Relaxed crystal structures

La4C5 (Pbam), relaxed in r2SCAN:
{"group": "Pbam", "cell": {"a": 7.047, "b": 12.71, "c": 3.987}, "sites": [["La", "4g", 0.1119, 0.1979, 0], ["La", "4h", 0.2495, 0.9598, 0.5], ["C", "2a", 0, 0, 0], ["C", "4h", 0.0954, 0.6653, 0.5], ["C", "4h", 0.1371, 0.7656, 0.5]]}

Ce8ThC9 (I4/mmm), relaxed in r2SCAN:
{"group": "I4/mmm", "cell": {"a": 11.063, "c": 5.212}, "sites": [["Th", "2a", 0, 0, 0], ["Ce", "8h", 0.3323, 0.3323, 0], ["Ce", "8i", 0.3345, 0, 0], ["C", "2b", 0, 0, 0.5], ["C", "8h", 0.1691, 0.1691, 0], ["C", "8j", 0.1657, 0.5, 0]]}

CaY2C6 (I4/mmm), relaxed in r2SCAN:
{"group": "I4/mmm", "cell": {"a": 3.714, "c": 18.742}, "sites": [["Ca", "2a", 0, 0, 0], ["Y", "4e", 0, 0, 0.3332], ["C", "4e", 0, 0, 0.1349], ["C", "4e", 0, 0, 0.2036], ["C", "4e", 0, 0, 0.4664]]}

Li2Y3CoC3 (P42/mmc), relaxed in r2SCAN:
{"group": "P4_2/mmc", "cell": {"a": 3.776, "c": 20.124}, "sites": [["Y", "4g", 0, 0, 0.0841], ["Y", "2e", 0, 0, 0.25], ["Co", "2b", 0.5, 0.5, 0], ["Li", "4h", 0.5, 0.5, 0.1654], ["C", "2c", 0, 0.5, 0], ["C", "4i", 0, 0.5, 0.3319]]}

LiYC (P42/mmc), no spin, relaxed in r2SCAN:
{"group": "P4_2/mmc", "cell": {"a": 3.894, "c": 6.541}, "sites": [["Li", "2b", 0.5, 0.5, 0], ["Y", "2e", 0, 0, 0.25], ["C", "2c", 0, 0.5, 0]]}

Ca2Th2C5 (Pbam), relaxed in r2SCAN:
{"group": "Pbam", "cell": {"a": 6.787, "b": 12.392, "c": 3.716}, "sites": [["Ca", "4g", 0.1137, 0.2032, 0], ["Th", "4h", 0.2531, 0.9601, 0.5], ["C", "2a", 0, 0, 0], ["C", "4h", 0.0931, 0.6639, 0.5], ["C", "4h", 0.141, 0.7655, 0.5]]}

CaY2ThC5 (P2/m), relaxed in r2SCAN:
{"group": "P2/m", "cell": {"a": 6.713, "b": 3.71, "c": 12.146, "beta": 91.51}, "sites": [["Ca", "2m", 0.1094, 0, 0.2067], ["Y", "2m", 0.6094, 0, 0.3074], ["Th", "2n", 0.2528, 0.5, 0.9572], ["Y", "2n", 0.7423, 0.5, 0.5421], ["C", "1a", 0, 0, 0], ["C", "1g", 0.5, 0, 0.5], ["C", "2n", 0.1163, 0.5, 0.6507], ["C", "2n", 0.1413, 0.5, 0.7587], ["C", "2n", 0.5656, 0.5, 0.8304], ["C", "2n", 0.6415, 0.5, 0.732]]}

CaY6ThC10 (P2/m), relaxed in r2SCAN:
{"group": "P2/m", "cell": {"a": 13.853, "b": 3.696, "c": 13.301, "beta": 119.72}, "sites": [["Ca", "2m", 0.7952, 0, 0.094], ["Th", "2n", 0.0408, 0.5, 0.1472], ["Y", "2m", 0.3062, 0, 0.2101], ["Y", "2n", 0.459, 0.5, 0.1085], ["Y", "2m", 0.1999, 0, 0.4042], ["Y", "2m", 0.6947, 0, 0.2954], ["Y", "2n", 0.9569, 0.5, 0.3534], ["Y", "2n", 0.5441, 0.5, 0.3941], ["C", "2m", 0.0031, 0, 0.2532], ["C", "2m", 0.5009, 0, 0.2499], ["C", "2n", 0.654, 0.5, 0.1352], ["C", "2n", 0.7617, 0.5, 0.2021], ["C", "2n", 0.1683, 0.5, 0.0511], ["C", "2n", 0.2677, 0.5, 0.0629], ["C", "2n", 0.3483, 0.5, 0.3706], ["C", "2n", 0.2377, 0.5, 0.3012], ["C", "2n", 0.843, 0.5, 0.4646], ["C", "2n", 0.7372, 0.5, 0.4389]]}

CaLa6ThC10 (P2/m), relaxed in PBEsol:
{"group": "P2/m", "cell": {"a": 14.317, "b": 3.874, "c": 13.911, "beta": 119.99}, "sites": [["Ca", "2m", 0.7994, 0, 0.0965], ["Th", "2n", 0.0353, 0.5, 0.1473], ["La", "2m", 0.2924, 0, 0.2023], ["La", "2n", 0.4508, 0.5, 0.0999], ["La", "2m", 0.2016, 0, 0.406], ["La", "2m", 0.6963, 0, 0.2908], ["La", "2n", 0.9587, 0.5, 0.3563], ["La", "2n", 0.5368, 0.5, 0.3938], ["C", "2m", 0.0004, 0, 0.2421], ["C", "2m", 0.4947, 0, 0.2455], ["C", "2n", 0.6555, 0.5, 0.1311], ["C", "2n", 0.7602, 0.5, 0.1936], ["C", "2n", 0.1544, 0.5, 0.0489], ["C", "2n", 0.2454, 0.5, 0.0473], ["C", "2n", 0.3311, 0.5, 0.3634], ["C", "2n", 0.2252, 0.5, 0.2919], ["C", "2n", 0.8347, 0.5, 0.4603], ["C", "2n", 0.7326, 0.5, 0.435]]}

CaY6ThC10 (Pm), relaxed in r2SCAN:
{"group": "Pm", "cell": {"a": 13.81, "b": 3.719, "c": 13.34, "beta": 119.91}, "sites": [["Ca", "1a", 0.7948, 0, 0.0968], ["Th", "1b", 0.0365, 0.5, 0.142], ["Y", "1a", 0.3045, 0, 0.2079], ["Y", "1b", 0.4577, 0.5, 0.1088], ["Th", "1a", 0.2029, 0, 0.4075], ["Y", "1a", 0.6947, 0, 0.2954], ["Y", "1b", 0.9562, 0.5, 0.355], ["Y", "1b", 0.5424, 0.5, 0.3941], ["C", "1a", 0.0032, 0, 0.251], ["C", "1a", 0.5001, 0, 0.2499], ["C", "1b", 0.6524, 0.5, 0.1365], ["C", "1b", 0.7613, 0.5, 0.2015], ["C", "1b", 0.1614, 0.5, 0.0435], ["C", "1b", 0.2626, 0.5, 0.0597], ["C", "1b", 0.3469, 0.5, 0.3655], ["C", "1b", 0.2344, 0.5, 0.2939], ["C", "1b", 0.842, 0.5, 0.4589], ["C", "1b", 0.7386, 0.5, 0.441], ["Ca", "1a", 0.1982, 0, 0.9049], ["Y", "1b", 0.955, 0.5, 0.8424], ["Y", "1a", 0.6983, 0, 0.7918], ["Y", "1b", 0.5495, 0.5, 0.898], ["Y", "1a", 0.8012, 0, 0.5965], ["Y", "1a", 0.3108, 0, 0.712], ["Y", "1b", 0.044, 0.5, 0.6493], ["Y", "1b", 0.4596, 0.5, 0.6126], ["C", "1a", 0.9968, 0, 0.742], ["C", "1a", 0.5049, 0, 0.7573], ["C", "1b", 0.3508, 0.5, 0.8713], ["C", "1b", 0.2434, 0.5, 0.8035], ["C", "1b", 0.8394, 0.5, 0.943], ["C", "1b", 0.7435, 0.5, 0.9409], ["C", "1b", 0.6515, 0.5, 0.6323], ["C", "1b", 0.7626, 0.5, 0.696], ["C", "1b", 0.1577, 0.5, 0.5357], ["C", "1b", 0.2691, 0.5, 0.5715]]}

Ca2Y8Th2C15 (P2/m), relaxed in PBEsol:
{"group": "P2/m", "cell": {"a": 13.817, "b": 3.649, "c": 19.794, "beta": 119.95}, "sites": [["Ca", "2m", 0.792, 0, 0.0614], ["Ca", "2m", 0.2079, 0, 0.2727], ["Th", "2n", 0.0411, 0.5, 0.0955], ["Th", "2n", 0.9607, 0.5, 0.24], ["Y", "2m", 0.3074, 0, 0.1394], ["Y", "2n", 0.46, 0.5, 0.0725], ["Y", "2m", 0.6956, 0, 0.1976], ["Y", "2n", 0.5445, 0.5, 0.2641], ["Y", "2m", 0.8044, 0, 0.3985], ["Y", "2m", 0.3059, 0, 0.4747], ["Y", "2n", 0.0449, 0.5, 0.4354], ["Y", "2n", 0.4569, 0.5, 0.4046], ["C", "2m", -0.0001, 0, 0.1683], ["C", "2m", 0.5013, 0, 0.1673], ["C", "1c", 0, 0, 0.5], ["C", "1g", 0.5, 0, 0.5], ["C", "2n", 0.653, 0.5, 0.0888], ["C", "2n", 0.7621, 0.5, 0.1364], ["C", "2n", 0.1696, 0.5, 0.0345], ["C", "2n", 0.2701, 0.5, 0.0424], ["C", "2n", 0.3497, 0.5, 0.2464], ["C", "2n", 0.2399, 0.5, 0.1996], ["C", "2n", 0.8382, 0.5, 0.3053], ["C", "2n", 0.7348, 0.5, 0.2946], ["C", "2n", 0.6511, 0.5, 0.4208], ["C", "2n", 0.7623, 0.5, 0.4645], ["C", "2n", 0.165, 0.5, 0.3699], ["C", "2n", 0.2645, 0.5, 0.3766]]}

Ca2Y6Th2Sc2C15 (P2/m), relaxed in PBEsol:
{"group": "P2/m", "cell": {"a": 13.561, "b": 3.625, "c": 19.65, "beta": 119.76}, "sites": [["Ca", "2m", 0.7934, 0, 0.0622], ["Ca", "2m", 0.218, 0, 0.2781], ["Th", "2n", 0.0426, 0.5, 0.0965], ["Th", "2n", 0.969, 0.5, 0.2455], ["Y", "2m", 0.3081, 0, 0.1399], ["Y", "2n", 0.4642, 0.5, 0.0744], ["Y", "2m", 0.7014, 0, 0.2007], ["Y", "2n", 0.5472, 0.5, 0.2682], ["Y", "2m", 0.8081, 0, 0.3992], ["Y", "2m", 0.3082, 0, 0.4777], ["Sc", "2n", 0.0516, 0.5, 0.4434], ["Sc", "2n", 0.4583, 0.5, 0.412], ["C", "2m", 0.0053, 0, 0.1717], ["C", "2m", 0.5045, 0, 0.17], ["C", "1c", 0, 0, 0.5], ["C", "1g", 0.5, 0, 0.5], ["C", "2n", 0.6586, 0.5, 0.0895], ["C", "2n", 0.7685, 0.5, 0.1397], ["C", "2n", 0.1693, 0.5, 0.0323], ["C", "2n", 0.2732, 0.5, 0.0431], ["C", "2n", 0.3531, 0.5, 0.2529], ["C", "2n", 0.2428, 0.5, 0.2021], ["C", "2n", 0.8469, 0.5, 0.3114], ["C", "2n", 0.7396, 0.5, 0.2971], ["C", "2n", 0.6482, 0.5, 0.4213], ["C", "2n", 0.7623, 0.5, 0.4643], ["C", "2n", 0.1697, 0.5, 0.3778], ["C", "2n", 0.27, 0.5, 0.3815]]}

SrCaY8Th2C15 (P2/m), relaxed in PBEsol:
{"group": "P2/m", "cell": {"a": 13.82, "b": 3.671, "c": 19.992, "beta": 119.76}, "sites": [["Sr", "2m", 0.7887, 0, 0.0596], ["Ca", "2m", 0.2109, 0, 0.2748], ["Th", "2n", 0.0446, 0.5, 0.0985], ["Th", "2n", 0.9643, 0.5, 0.2427], ["Y", "2m", 0.3117, 0, 0.1444], ["Y", "2n", 0.4657, 0.5, 0.0794], ["Y", "2m", 0.6994, 0, 0.203], ["Y", "2n", 0.5473, 0.5, 0.2679], ["Y", "2m", 0.8055, 0, 0.4006], ["Y", "2m", 0.3063, 0, 0.4749], ["Y", "2n", 0.0453, 0.5, 0.4362], ["Y", "2n", 0.4575, 0.5, 0.4058], ["C", "2m", 0.006, 0, 0.1726], ["C", "2m", 0.5052, 0, 0.1723], ["C", "1c", 0, 0, 0.5], ["C", "1g", 0.5, 0, 0.5], ["C", "2n", 0.6568, 0.5, 0.0969], ["C", "2n", 0.7657, 0.5, 0.1435], ["C", "2n", 0.1739, 0.5, 0.0402], ["C", "2n", 0.2757, 0.5, 0.05], ["C", "2n", 0.351, 0.5, 0.2489], ["C", "2n", 0.2416, 0.5, 0.2022], ["C", "2n", 0.8412, 0.5, 0.3084], ["C", "2n", 0.7384, 0.5, 0.2987], ["C", "2n", 0.6513, 0.5, 0.4223], ["C", "2n", 0.7623, 0.5, 0.465], ["C", "2n", 0.1662, 0.5, 0.3727], ["C", "2n", 0.2646, 0.5, 0.3777]]}

CaY6ThC10 (Pm), relaxed in r2SCAN:
{"group": "Pm", "cell": {"a": 13.881, "b": 7.381, "c": 13.319, "beta": 119.82}, "sites": [["Ca", "2c", 0.7953, 0.2498, 0.0948], ["Ca", "2c", 0.2023, 0.2496, 0.9052], ["Th", "1a", 0.0403, 0, 0.1432], ["Th", "1b", 0.0413, 0.5, 0.1472], ["Th", "1a", 0.9592, 0, 0.3608], ["Y", "1b", 0.9567, 0.5, 0.3532], ["Y", "1a", 0.9548, 0, 0.845], ["Th", "1b", 0.9597, 0.5, 0.8516], ["Y", "2c", 0.3051, 0.2505, 0.2087], ["Y", "2c", 0.2019, 0.2491, 0.4049], ["Y", "2c", 0.6935, 0.2487, 0.2947], ["Y", "2c", 0.6959, 0.251, 0.7907], ["Y", "2c", 0.8006, 0.2503, 0.5956], ["Y", "2c", 0.3077, 0.2491, 0.7051], ["Y", "1a", 0.4572, 0, 0.1077], ["Y", "1b", 0.4577, 0.5, 0.108], ["Y", "1a", 0.5414, 0, 0.3931], ["Y", "1b", 0.5441, 0.5, 0.3942], ["Y", "1a", 0.5456, 0, 0.894], ["Y", "1b", 0.543, 0.5, 0.8932], ["Y", "1a", 0.0436, 0, 0.6524], ["Y", "1b", 0.0436, 0.5, 0.6456], ["Y", "1a", 0.4588, 0, 0.6082], ["Y", "1b", 0.4579, 0.5, 0.6075], ["C", "2c", 0.0027, 0.2473, 0.2533], ["C", "2c", 0.4987, 0.2502, 0.2493], ["C", "2c", 0.9968, 0.2527, 0.7452], ["C", "2c", 0.502, 0.2506, 0.7528], ["C", "1a", 0.6497, 0, 0.1326], ["C", "1b", 0.6527, 0.5, 0.1353], ["C", "1a", 0.7581, 0, 0.2002], ["C", "1b", 0.7604, 0.5, 0.2008], ["C", "1a", 0.163, 0, 0.0437], ["C", "1b", 0.1677, 0.5, 0.052], ["C", "1a", 0.2641, 0, 0.0605], ["C", "1b", 0.2663, 0.5, 0.0616], ["C", "1a", 0.3464, 0, 0.3697], ["C", "1b", 0.3481, 0.5, 0.371], ["C", "1a", 0.2364, 0, 0.2988], ["C", "1b", 0.2378, 0.5, 0.3009], ["C", "1a", 0.8353, 0, 0.4589], ["C", "1b", 0.8421, 0.5, 0.4603], ["C", "1a", 0.7317, 0, 0.4399], ["C", "1b", 0.7377, 0.5, 0.439], ["C", "1a", 0.3487, 0, 0.8668], ["C", "1b", 0.347, 0.5, 0.8659], ["C", "1a", 0.2415, 0, 0.7994], ["C", "1b", 0.2399, 0.5, 0.7981], ["C", "1a", 0.8374, 0, 0.9455], ["C", "1b", 0.8334, 0.5, 0.9506], ["C", "1a", 0.7398, 0, 0.9383], ["C", "1b", 0.7343, 0.5, 0.9388], ["C", "1a", 0.6529, 0, 0.6322], ["C", "1b", 0.652, 0.5, 0.6307], ["C", "1a", 0.7629, 0, 0.6969], ["C", "1b", 0.7629, 0.5, 0.6988], ["C", "1a", 0.1626, 0, 0.5325], ["C", "1b", 0.1576, 0.5, 0.533], ["C", "1a", 0.2705, 0, 0.5654], ["C", "1b", 0.2642, 0.5, 0.5623]]}

CaY6ThC10 (Pm), relaxed in PBEsol:
{"group": "Pm", "cell": {"a": 13.786, "b": 3.641, "c": 13.172, "beta": 119.79}, "sites": [["Ca", "1a", 0.794, 0, 0.0947], ["Ca", "1a", 0.2002, 0, 0.9055], ["Th", "1b", 0.039, 0.5, 0.142], ["Th", "1b", 0.9592, 0.5, 0.362], ["Y", "1b", 0.9563, 0.5, 0.8452], ["Y", "1a", 0.3033, 0, 0.2077], ["Y", "1a", 0.2038, 0, 0.4052], ["Y", "1a", 0.6922, 0, 0.2945], ["Y", "1a", 0.698, 0, 0.7911], ["Y", "1a", 0.8019, 0, 0.5953], ["Y", "1a", 0.3085, 0, 0.7059], ["Y", "1b", 0.4562, 0.5, 0.1066], ["Y", "1b", 0.5403, 0.5, 0.3938], ["Y", "1b", 0.5467, 0.5, 0.8956], ["Y", "1b", 0.0438, 0.5, 0.651], ["Y", "1b", 0.4607, 0.5, 0.6085], ["C", "1a", 0.0024, 0, 0.2536], ["C", "1a", 0.4969, 0, 0.2488], ["C", "1a", 0.9978, 0, 0.7444], ["C", "1a", 0.504, 0, 0.7542], ["C", "1b", 0.649, 0.5, 0.131], ["C", "1b", 0.7582, 0.5, 0.2016], ["C", "1b", 0.1631, 0.5, 0.0459], ["C", "1b", 0.2647, 0.5, 0.0607], ["C", "1b", 0.3454, 0.5, 0.3711], ["C", "1b", 0.2346, 0.5, 0.2971], ["C", "1b", 0.8341, 0.5, 0.457], ["C", "1b", 0.73, 0.5, 0.4395], ["C", "1b", 0.35, 0.5, 0.8698], ["C", "1b", 0.2422, 0.5, 0.7984], ["C", "1b", 0.8382, 0.5, 0.9457], ["C", "1b", 0.7397, 0.5, 0.939], ["C", "1b", 0.6535, 0.5, 0.6314], ["C", "1b", 0.7647, 0.5, 0.6983], ["C", "1b", 0.1635, 0.5, 0.5321], ["C", "1b", 0.2723, 0.5, 0.5658]]}
